Relaxed structures: TaNb4

In TaNb4, every Ta atom was replaced by Ti or Cr. Each began in the structure of TaNb4, and the atoms and the lattice relaxed within its symmetry.

CrNb4 (I4/m), held on the lattice of TaNb4, relaxed in r2SCAN (VASP):
{"group": "I4/m", "cell": {"a": 7.382, "c": 3.303}, "sites": [["Cr", "2a", 0, 0, 0], ["Nb", "8h", 0.0924, 0.7128, 0.5]]}

CrNb4 (I4/m), held on the lattice of TaNb4, relaxed in PBEsol (GPAW):
{"group": "I4/m", "cell": {"a": 7.316, "c": 3.27}, "sites": [["Cr", "2a", 0, 0, 0], ["Nb", "8h", 0.0948, 0.7103, 0.5]]}
